Relaxed structures: Ti3WMo2B4

One point defect at a time was put into Ti3WMo2B4: B vacancy (site 1 of 3); Mo-on-Ti antisite (10-fold site); Mo-on-Ti antisite (12-fold site). The perfect cell has 30 atoms. Its lattice was held, and the atoms relaxed.

Ti3WMo2B4 (Amm2), relaxed in r2SCAN+SOC:
{"group": "Amm2", "cell": {"a": 3.157, "b": 8.449, "c": 8.468}, "sites": [["B", "2b", 0.5, 0, 0.5639], ["B", "2b", 0.5, 0, 0.7823], ["B", "4e", 0.5, 0.1082, 0.1763], ["Mo", "4d", 0, 0.1765, 0.6736], ["Ti", "2a", 0, 0, 0.0001], ["Ti", "4e", 0.5, 0.2482, 0.9244], ["W", "2a", 0, 0, 0.353]]}

A neutral B vacancy (site 1 of 3) in Ti3WMo2B4 (Amm2), 30-atom cell, relaxed in r2SCAN:
{"group": "C2", "cell": {"a": 10.547, "b": 8.468, "c": 9.018, "beta": 122.72}, "sites": [["B", "2a", 0, 0.6045, 0], ["B", "4c", 0.0355, 0.9925, 0.9278], ["B", "4c", 0.1288, 0.4887, 0.7383], ["B", "4c", 0.1663, 0.1026, 0.667], ["B", "4c", 0.1712, 0.886, 0.6712], ["B", "4c", 0.2021, 0.4886, 0.5928], ["Mo", "4c", 0.0588, 0.9928, 0.3818], ["Mo", "4c", 0.1082, 0.495, 0.287], ["Mo", "4c", 0.2283, 0.4958, 0.047], ["Ti", "2b", 0, 0.6674, 0.5], ["Ti", "4c", 0.0828, 0.2422, 0.8363], ["Ti", "4c", 0.0842, 0.7417, 0.8323], ["Ti", "4c", 0.1729, 0.1629, 0.1741], ["Ti", "4c", 0.2487, 0.7401, 0.5], ["W", "2b", 0, 0.3127, 0.5], ["W", "4c", 0.1667, 0.8146, 0.1662]]}

A neutral B vacancy (site 1 of 3) in Ti3WMo2B4 (Amm2), 30-atom cell, relaxed in PBEsol:
{"group": "C2", "cell": {"a": 10.478, "b": 8.433, "c": 8.96, "beta": 122.76}, "sites": [["B", "2a", 0, 0.6041, 0], ["B", "4c", 0.0357, 0.9924, 0.9276], ["B", "4c", 0.1288, 0.489, 0.7388], ["B", "4c", 0.1664, 0.1028, 0.6673], ["B", "4c", 0.1709, 0.8855, 0.6709], ["B", "4c", 0.2023, 0.4888, 0.5927], ["Mo", "4c", 0.0589, 0.9929, 0.3816], ["Mo", "4c", 0.108, 0.4948, 0.2867], ["Mo", "4c", 0.2281, 0.4957, 0.0471], ["Ti", "2b", 0, 0.6677, 0.5], ["Ti", "4c", 0.0825, 0.2423, 0.8369], ["Ti", "4c", 0.0843, 0.7418, 0.8319], ["Ti", "4c", 0.1724, 0.1633, 0.1735], ["Ti", "4c", 0.2486, 0.7402, 0.5004], ["W", "2b", 0, 0.3126, 0.5], ["W", "4c", 0.1668, 0.8141, 0.1662]]}

A neutral B vacancy (site 1 of 3) in Ti3WMo2B4 (Amm2), 30-atom cell, relaxed in r2SCAN+SOC:
{"group": "C2", "cell": {"a": 10.547, "b": 8.468, "c": 9.019, "beta": 122.74}, "sites": [["B", "2a", 0, 0.6047, 0], ["B", "4c", 0.0356, 0.9925, 0.9279], ["B", "4c", 0.1287, 0.4887, 0.7383], ["B", "4c", 0.1663, 0.1027, 0.667], ["B", "4c", 0.1712, 0.886, 0.6712], ["B", "4c", 0.202, 0.4885, 0.5927], ["Mo", "4c", 0.0588, 0.9928, 0.3818], ["Mo", "4c", 0.1082, 0.495, 0.2869], ["Mo", "4c", 0.2282, 0.4958, 0.0469], ["Ti", "2b", 0, 0.6674, 0.5], ["Ti", "4c", 0.0829, 0.2422, 0.8363], ["Ti", "4c", 0.0843, 0.7417, 0.8323], ["Ti", "4c", 0.1729, 0.1629, 0.1741], ["Ti", "4c", 0.2487, 0.7401, 0.5], ["W", "2b", 0, 0.3128, 0.5], ["W", "4c", 0.1667, 0.8147, 0.1662]]}

A neutral Mo-on-Ti antisite (10-fold site) in Ti3WMo2B4 (Amm2), 30-atom cell, relaxed in r2SCAN:
30
Lattice="3.1578 -4.2236 -4.2339 -3.1578 4.2236 -4.2339 6.3155 4.2236 4.2339" pbc="T T T"
B 1.588 0.923 -6.979
W 0 0 -5.504
W 3.155 0 -5.483
Ti -1.581 2.127 -4.869
Ti 1.576 2.13 -4.867
Ti 4.738 2.124 -4.874
Ti 0.014 4.225 -4.23
Ti 3.144 4.223 -4.23
B 1.578 0.001 -3.696
B 4.737 0 -3.688
Mo 3.154 -1.485 -2.758
Mo -0.002 1.486 -2.764
Mo 3.157 1.492 -2.761
Mo 6.319 1.485 -2.758
B -1.572 3.306 -2.741
B 1.579 3.307 -2.747
B 4.728 3.301 -2.745
B 1.578 5.141 -2.747
B 4.729 5.141 -2.741
B 1.577 -0.002 -1.837
B 4.737 0 -1.839
W 3.16 4.223 -1.249
Ti 1.578 2.1 -0.64
Ti 4.74 2.094 -0.633
Ti 7.896 2.097 -0.635
Mo 0 0 -0.007
B 4.737 4.223 0.538
Mo 3.159 2.732 1.473
Mo 6.317 2.738 1.47
B 4.739 4.226 2.397

A neutral Mo-on-Ti antisite (10-fold site) in Ti3WMo2B4 (Amm2), 30-atom cell, relaxed in PBEsol:
30
Lattice="3.1354 -4.1969 -4.2167 -3.1354 4.1969 -4.2167 6.2708 4.1969 4.2167" pbc="T T T"
B 1.577 0.92 -6.952
W 0 0 -5.477
W 3.133 0 -5.458
Ti 4.703 2.112 -4.854
Ti -1.568 2.115 -4.849
Ti 1.565 2.12 -4.848
B 1.566 0.001 -3.682
B 4.703 0 -3.675
Mo -0.001 1.48 -2.751
Mo 3.133 -1.478 -2.747
Mo 3.134 1.484 -2.749
Mo 6.274 1.478 -2.747
B -1.559 3.281 -2.732
B 1.568 3.282 -2.737
B 4.693 3.276 -2.736
B 1.568 5.112 -2.737
B 4.695 5.113 -2.732
B 1.565 -0.002 -1.825
B 4.703 0 -1.829
W 3.138 4.196 -1.241
Ti 1.568 2.085 -0.637
Ti 4.706 2.077 -0.631
Ti 7.839 2.082 -0.632
Mo 0 0 -0.009
Ti 3.146 0.001 0
Ti 6.26 -0.001 0
B 4.704 4.196 0.535
Mo 3.136 2.713 1.468
Mo 6.272 2.717 1.465
B 4.705 4.198 2.392

A neutral Mo-on-Ti antisite (10-fold site) in Ti3WMo2B4 (Amm2), 30-atom cell, relaxed in r2SCAN+SOC:
30
Lattice="3.1569 -4.2243 -4.2341 -3.1569 4.2243 -4.2341 6.3138 4.2243 4.2341" pbc="T T T"
B 1.587 0.923 -6.979
W 0 0 -5.504
W 3.154 0 -5.483
Ti -1.58 2.127 -4.869
Ti 1.576 2.13 -4.868
Ti 4.736 2.125 -4.875
Ti 0.014 4.225 -4.23
Ti 3.143 4.223 -4.23
B 1.578 0.001 -3.697
B 4.735 0 -3.689
Mo 3.154 -1.485 -2.758
Mo -0.002 1.486 -2.764
Mo 3.156 1.492 -2.761
Mo 6.317 1.485 -2.758
B -1.571 3.306 -2.741
B 1.579 3.307 -2.747
B 4.726 3.301 -2.745
B 1.578 5.142 -2.747
B 4.728 5.142 -2.741
B 1.577 -0.002 -1.837
B 4.735 0 -1.839
W 3.16 4.224 -1.249
Ti 1.577 2.1 -0.641
Ti 4.738 2.094 -0.634
Ti 7.894 2.097 -0.635
Mo 0 0 -0.006
B 4.736 4.223 0.537
Mo 3.158 2.732 1.473
Mo 6.316 2.738 1.47
B 4.737 4.226 2.397

A neutral Mo-on-Ti antisite (12-fold site) in Ti3WMo2B4 (Amm2), 30-atom cell, relaxed in r2SCAN:
30
Lattice="3.1578 -4.2236 -4.2339 -3.1578 4.2236 -4.2339 6.3155 4.2236 4.2339" pbc="T T T"
B 1.578 0.913 -6.982
W 0.001 0.013 -5.481
W 3.155 0.009 -5.482
Ti -1.589 2.129 -4.874
Mo 1.579 2.137 -4.869
Ti 4.746 2.125 -4.873
Ti 0.009 4.215 -4.236
Ti 3.153 4.209 -4.232
B 1.579 -0.009 -3.687
B 4.741 -0.002 -3.694
Mo 3.16 -1.492 -2.761
Mo -0.001 1.494 -2.765
Mo 3.16 1.486 -2.762
Mo 6.316 1.496 -2.758
B 1.586 5.143 -2.751
B -1.582 3.304 -2.746
B 1.58 3.307 -2.741
B 4.738 3.307 -2.742
B 4.732 5.14 -2.747
B 1.574 0.004 -1.837
B 4.738 0.001 -1.838
W 3.159 4.218 -1.247
Ti 1.577 2.095 -0.636
Ti 4.74 2.095 -0.637
Ti 7.893 2.099 -0.642
Ti 9.469 0.003 0.003
B 4.733 4.225 0.54
Mo 3.157 2.735 1.472
Mo 6.314 2.734 1.468
B 4.739 4.223 2.393

A neutral Mo-on-Ti antisite (12-fold site) in Ti3WMo2B4 (Amm2), 30-atom cell, relaxed in PBEsol:
30
Lattice="3.1354 -4.1969 -4.2167 -3.1354 4.1969 -4.2167 6.2708 4.1969 4.2167" pbc="T T T"
B 1.566 0.913 -6.953
W 0 0.011 -5.455
W 3.134 0.007 -5.457
Ti -1.576 2.118 -4.853
Ti 4.711 2.115 -4.852
Mo 1.567 2.126 -4.849
Ti 0.007 4.19 -4.222
Ti 3.132 4.183 -4.219
B 1.567 -0.005 -3.675
B 4.708 -0.002 -3.68
Mo 3.136 -1.485 -2.752
Mo -0.003 1.487 -2.751
Mo 3.139 1.48 -2.749
Mo 6.272 1.488 -2.747
B -1.571 3.28 -2.735
B 1.569 3.281 -2.733
B 4.705 3.283 -2.732
B 1.575 5.115 -2.741
B 4.698 5.112 -2.737
B 1.562 0.004 -1.827
B 4.704 -0.003 -1.826
W 3.137 4.192 -1.239
Ti 1.566 2.079 -0.634
Ti 4.706 2.079 -0.634
Ti 7.838 2.083 -0.638
Ti 9.401 0.002 -0.001
B 4.699 4.198 0.537
Mo 3.136 2.714 1.464
Mo 6.269 2.714 1.462
B 4.706 4.196 2.387

A neutral Mo-on-Ti antisite (12-fold site) in Ti3WMo2B4 (Amm2), 30-atom cell, relaxed in r2SCAN+SOC:
30
Lattice="3.1569 -4.2243 -4.2341 -3.1569 4.2243 -4.2341 6.3138 4.2243 4.2341" pbc="T T T"
B 1.577 0.913 -6.983
W 0.002 0.013 -5.481
W 3.154 0.009 -5.482
Ti -1.589 2.129 -4.874
Mo 1.579 2.137 -4.87
Ti 4.745 2.126 -4.873
Ti 0.009 4.215 -4.236
Ti 3.152 4.209 -4.232
B 1.578 -0.009 -3.688
B 4.74 -0.002 -3.695
Mo 3.159 -1.492 -2.761
Mo -0.001 1.494 -2.765
Mo 3.159 1.487 -2.762
Mo 6.314 1.496 -2.758
B 1.585 5.145 -2.752
B -1.581 3.304 -2.746
B 1.58 3.307 -2.741
B 4.737 3.307 -2.742
B 4.73 5.141 -2.747
B 1.574 0.004 -1.836
B 4.736 0 -1.837
W 3.158 4.219 -1.247
Ti 1.577 2.095 -0.637
Ti 4.738 2.095 -0.637
Ti 7.891 2.099 -0.642
Ti 9.466 0.002 0.003
B 4.731 4.225 0.54
Mo 3.156 2.736 1.471
Mo 6.312 2.735 1.468
B 4.737 4.223 2.394
